Relaxed structures from a DFT study of (CH3)3CNH2 adsorbed on Si-terminated Mo5Si3(110)

They can include metastable forms and reference structures, such as a clean host or a free molecule. Learned potentials proposed many of the starting structures, and made any amorphous part.

A slab (C4H11Mo30NSi24), relaxed in rev-vdW-DF2 with the first 21 atoms held:
70
Lattice="10.0396 0 0 -0.743 10.012 0 0 0 25" pbc="T T F"
Si 9.141 0.834 6
Si 7.344 2.503 6
Si 5.547 4.172 6
Si 3.75 5.84 6
Si 1.953 7.509 6
Si 0.156 9.178 6
Mo 6.842 0.161 7.01
Mo 1.4 1.508 7.01
Mo 3.248 3.498 7.01
Mo 7.846 4.845 7.01
Mo -0.346 6.835 7.01
Mo 4.251 8.183 7.01
Si 4.121 0.834 7.129
Si 0.527 4.172 7.129
Si 6.973 7.509 7.129
Mo 8.93 2.409 8.058
Mo 5.758 2.597 8.058
Mo 5.335 5.746 8.058
Mo 2.164 5.935 8.058
Mo 1.741 9.083 8.058
Mo 8.61 9.272 8.058
Mo 5.01 0.017 9.442
Si 0.771 0.834 9.375
Si 7.455 0.821 9.412
Mo 3.241 1.657 9.422
Mo 1.408 3.352 9.432
Si 3.875 4.168 9.379
Si 7.221 4.167 9.375
Mo -0.356 4.99 9.432
Mo 7.856 6.692 9.423
Si 0.276 7.508 9.377
Si 3.627 7.509 9.362
Mo 6.092 8.335 9.443
Mo 8.937 2.417 10.712
Mo 5.764 2.564 10.74
Mo 5.363 5.756 10.721
Mo 2.148 5.915 10.72
Mo 1.75 9.11 10.717
Mo 8.573 9.272 10.738
Mo 1.427 1.524 11.725
Mo 3.256 3.507 11.738
Mo 7.859 4.885 11.724
Mo -0.339 6.844 11.736
Mo 4.22 8.145 11.691
Si 4.102 0.853 11.804
Si 0.528 4.173 11.844
Si 6.976 7.512 11.818
Mo 6.853 0.174 11.986
Si 0.159 9.181 12.746
Si 9.202 0.869 12.752
Si 7.388 2.581 12.756
Si 5.551 4.173 12.753
Si 3.761 5.845 12.758
Si 1.958 7.52 12.755
H 4.639 9.144 14.075
N 5.389 9.841 14.21
H 5.62 0.707 14.382
H 7.755 8.444 14.556
H 6.357 7.386 14.886
H 8.481 0.855 15.343
C 6.949 8.23 15.274
C 6.076 9.459 15.508
C 7.645 0.623 16.019
H 7.029 1.53 16.128
H 7.41 7.916 16.222
H 4.346 8.29 16.156
C 4.962 9.13 16.514
H 4.305 9.999 16.676
H 8.065 0.374 17.005
H 5.395 8.845 17.484

A slab (C4H11Mo30NSi24), relaxed in rev-vdW-DF2 with the first 21 atoms held:
70
Lattice="10.0396 0 0 -0.743 10.012 0 0 0 25" pbc="T T F"
Si 9.141 0.834 6
Si 7.344 2.503 6
Si 5.547 4.172 6
Si 3.75 5.84 6
Si 1.953 7.509 6
Si 0.156 9.178 6
Mo 6.842 0.161 7.01
Mo 1.4 1.508 7.01
Mo 3.248 3.498 7.01
Mo 7.846 4.845 7.01
Mo -0.346 6.835 7.01
Mo 4.251 8.183 7.01
Si 4.121 0.834 7.129
Si 0.527 4.172 7.129
Si 6.973 7.509 7.129
Mo 8.93 2.409 8.058
Mo 5.758 2.597 8.058
Mo 5.335 5.746 8.058
Mo 2.164 5.935 8.058
Mo 1.741 9.083 8.058
Mo 8.61 9.272 8.058
Mo 5.003 0.014 9.432
Si 0.776 0.83 9.375
Si 7.469 0.831 9.379
Mo 3.238 1.653 9.432
Mo 1.411 3.355 9.423
Si 3.87 4.17 9.377
Si 7.221 4.171 9.362
Mo -0.353 4.998 9.444
Mo 7.861 6.692 9.442
Si 0.267 7.496 9.412
Si 3.622 7.509 9.375
Mo 6.092 8.331 9.422
Mo 8.957 2.419 10.72
Mo 5.743 2.577 10.72
Mo 5.344 5.773 10.716
Mo 2.127 5.935 10.738
Mo 1.748 9.091 10.712
Mo 8.615 9.239 10.74
Mo 6.85 0.17 11.738
Mo 1.414 1.547 11.724
Mo 3.255 3.507 11.736
Mo 7.814 4.807 11.69
Mo 4.278 8.199 11.725
Si 4.122 0.836 11.844
Si 0.531 4.175 11.819
Si 6.952 7.528 11.803
Mo -0.336 6.849 11.987
Si 3.753 5.843 12.746
Si 9.145 0.835 12.753
Si 7.355 2.508 12.758
Si 5.552 4.182 12.755
Si 2.014 7.544 12.752
Si 0.198 9.255 12.755
H 8.246 5.785 14.074
N 8.981 6.499 14.208
H 8.45 7.366 14.374
H 1.333 5.152 14.568
H -0.043 4.067 14.898
C 0.53 4.925 15.284
H 1.262 7.58 15.345
C -0.37 6.136 15.509
C 0.429 7.333 16.018
H -0.207 8.227 16.12
H 0.994 4.624 16.235
H 7.963 4.933 16.157
C 8.56 5.788 16.513
H 7.883 6.643 16.668
H 0.849 7.098 17.007
H 8.995 5.517 17.486

A slab (C4H11Mo30NSi24), relaxed in rev-vdW-DF2 with the first 21 atoms held:
70
Lattice="10.0396 0 0 -0.743 10.012 0 0 0 25" pbc="T T F"
Si 9.141 0.834 6
Si 7.344 2.503 6
Si 5.547 4.172 6
Si 3.75 5.84 6
Si 1.953 7.509 6
Si 0.156 9.178 6
Mo 6.842 0.161 7.01
Mo 1.4 1.508 7.01
Mo 3.248 3.498 7.01
Mo 7.846 4.845 7.01
Mo -0.346 6.835 7.01
Mo 4.251 8.183 7.01
Si 4.121 0.834 7.129
Si 0.527 4.172 7.129
Si 6.973 7.509 7.129
Mo 8.93 2.409 8.058
Mo 5.758 2.597 8.058
Mo 5.335 5.746 8.058
Mo 2.164 5.935 8.058
Mo 1.741 9.083 8.058
Mo 8.61 9.272 8.058
Mo 4.999 0.016 9.435
Si 0.779 0.834 9.378
Si 7.459 0.841 9.382
Mo 3.239 1.652 9.426
Mo 1.409 3.357 9.427
Si 3.882 4.178 9.383
Si 7.213 4.166 9.376
Mo -0.36 4.986 9.429
Mo 7.854 6.695 9.427
Si 0.275 7.508 9.379
Si 3.638 7.5 9.386
Mo 6.093 8.327 9.437
Mo 8.954 2.42 10.724
Mo 5.744 2.57 10.744
Mo 2.136 5.923 10.719
Mo 1.753 9.1 10.724
Mo 8.595 9.256 10.723
Mo 5.368 5.769 10.762
Mo 6.84 0.137 11.739
Mo 1.419 1.528 11.737
Mo 3.218 3.481 11.732
Mo 7.878 4.864 11.715
Mo -0.362 6.822 11.742
Mo 4.253 8.211 11.745
Si 4.119 0.835 11.843
Si 0.525 4.171 11.843
Si 6.977 7.507 11.851
Si 7.397 2.513 12.736
Si 3.693 5.847 12.712
Si 9.146 0.825 12.754
Si 5.514 4.158 12.771
Si 1.939 7.524 12.753
Si 0.152 9.182 12.75
H 4.745 1.909 14.686
N 5.753 4.47 14.754
H 6.771 4.329 14.864
H 5.584 5.483 14.871
H 3.049 3.764 14.958
H 6.264 1.924 15.621
C 5.204 2.218 15.637
C 5.034 3.718 15.871
C 3.556 4.1 15.874
H 3.416 5.189 15.961
H 4.705 1.668 16.448
H 3.069 3.62 16.735
H 6.773 3.884 17.185
C 5.703 4.143 17.182
H 5.604 5.227 17.348
H 5.226 3.627 18.028

A slab (C4H11Mo30NSi24), relaxed in rev-vdW-DF2 with the first 21 atoms held:
70
Lattice="10.0396 0 0 -0.743 10.012 0 0 0 25" pbc="T T F"
Si 9.141 0.834 6
Si 7.344 2.503 6
Si 5.547 4.172 6
Si 3.75 5.84 6
Si 1.953 7.509 6
Si 0.156 9.178 6
Mo 6.842 0.161 7.01
Mo 1.4 1.508 7.01
Mo 3.248 3.498 7.01
Mo 7.846 4.845 7.01
Mo -0.346 6.835 7.01
Mo 4.251 8.183 7.01
Si 4.121 0.834 7.129
Si 0.527 4.172 7.129
Si 6.973 7.509 7.129
Mo 8.93 2.409 8.058
Mo 5.758 2.597 8.058
Mo 5.335 5.746 8.058
Mo 2.164 5.935 8.058
Mo 1.741 9.083 8.058
Mo 8.61 9.272 8.058
Mo 4.999 0.015 9.427
Si 0.775 0.839 9.379
Si 7.468 0.83 9.378
Mo 3.243 1.658 9.429
Mo 1.404 3.353 9.427
Si 3.879 4.179 9.376
Si 7.213 4.18 9.382
Mo -0.354 4.988 9.437
Mo 7.854 6.694 9.435
Si 0.29 7.497 9.386
Si 3.62 7.5 9.383
Mo 6.092 8.328 9.426
Mo 8.945 2.424 10.723
Mo 5.75 2.571 10.723
Mo 5.363 5.762 10.744
Mo 1.751 9.112 10.72
Mo 8.595 9.259 10.724
Mo 2.144 5.901 10.763
Mo 6.824 0.142 11.736
Mo 1.413 1.526 11.742
Mo 3.232 3.465 11.716
Mo 7.87 4.849 11.739
Mo -0.374 6.831 11.744
Mo 4.267 8.216 11.731
Si 4.121 0.838 11.843
Si 6.972 7.511 11.843
Si 0.529 4.167 11.851
Si 5.541 4.117 12.734
Si 1.942 7.566 12.713
Si 9.137 0.837 12.75
Si 7.354 2.499 12.754
Si 3.765 5.875 12.77
Si 0.141 9.19 12.752
H 6.027 6.696 14.685
N 3.487 5.638 14.757
H 3.674 4.629 14.879
H 2.468 5.763 14.88
H 4.138 8.363 14.889
C 5.716 6.261 15.647
H 6.034 5.207 15.669
C 3.8 7.875 15.815
C 4.211 6.406 15.86
H 2.707 7.997 15.885
H 6.246 6.798 16.447
H 4.261 8.396 16.667
H 4.062 4.703 17.222
C 3.784 5.768 17.186
H 2.697 5.853 17.338
H 4.284 6.277 18.022

A slab (C4H11Mo30NSi24), relaxed in rev-vdW-DF2 with the first 21 atoms held:
70
Lattice="10.0396 0 0 -0.743 10.012 0 0 0 25" pbc="T T F"
Si 9.141 0.834 6
Si 7.344 2.503 6
Si 5.547 4.172 6
Si 3.75 5.84 6
Si 1.953 7.509 6
Si 0.156 9.178 6
Mo 6.842 0.161 7.01
Mo 1.4 1.508 7.01
Mo 3.248 3.498 7.01
Mo 7.846 4.845 7.01
Mo -0.346 6.835 7.01
Mo 4.251 8.183 7.01
Si 4.121 0.834 7.129
Si 0.527 4.172 7.129
Si 6.973 7.509 7.129
Mo 8.93 2.409 8.058
Mo 5.758 2.597 8.058
Mo 5.335 5.746 8.058
Mo 2.164 5.935 8.058
Mo 1.741 9.083 8.058
Mo 8.61 9.272 8.058
Mo 5.011 0.018 9.444
Si 0.77 0.835 9.375
Si 7.456 0.821 9.412
Mo 3.242 1.655 9.424
Mo 1.409 3.352 9.432
Si 3.873 4.168 9.377
Si 7.221 4.168 9.374
Mo -0.356 4.99 9.432
Mo 7.858 6.692 9.422
Si 0.276 7.51 9.379
Si 3.626 7.51 9.362
Mo 6.092 8.335 9.442
Mo 8.937 2.416 10.711
Mo 5.762 2.561 10.738
Mo 5.362 5.757 10.716
Mo 2.146 5.918 10.72
Mo 1.75 9.112 10.72
Mo 8.577 9.275 10.739
Mo 1.439 1.524 11.724
Mo 3.257 3.506 11.736
Mo 7.861 4.873 11.725
Mo -0.337 6.844 11.738
Mo 4.216 8.149 11.69
Si 4.125 0.839 11.821
Si 0.53 4.172 11.844
Si 6.993 7.491 11.803
Mo 6.857 0.173 11.987
Si 5.55 4.176 12.746
Si 9.216 0.883 12.754
Si 7.375 2.568 12.751
Si 3.761 5.846 12.755
Si 1.957 7.521 12.758
Si 0.157 9.182 12.753
H 5.149 8.666 14.077
N 5.821 9.439 14.208
H 6.717 8.957 14.368
H 5.083 1.735 14.576
H 4.082 0.298 14.915
C 4.908 0.921 15.294
H 7.516 1.807 15.342
C 6.171 0.093 15.512
C 7.322 0.959 16.015
H 8.253 0.376 16.108
H 4.587 1.368 16.247
H 4.33 8.331 16.165
C 5.151 8.976 16.517
H 6.045 8.351 16.667
H 7.071 1.362 17.007
H 4.86 9.395 17.492
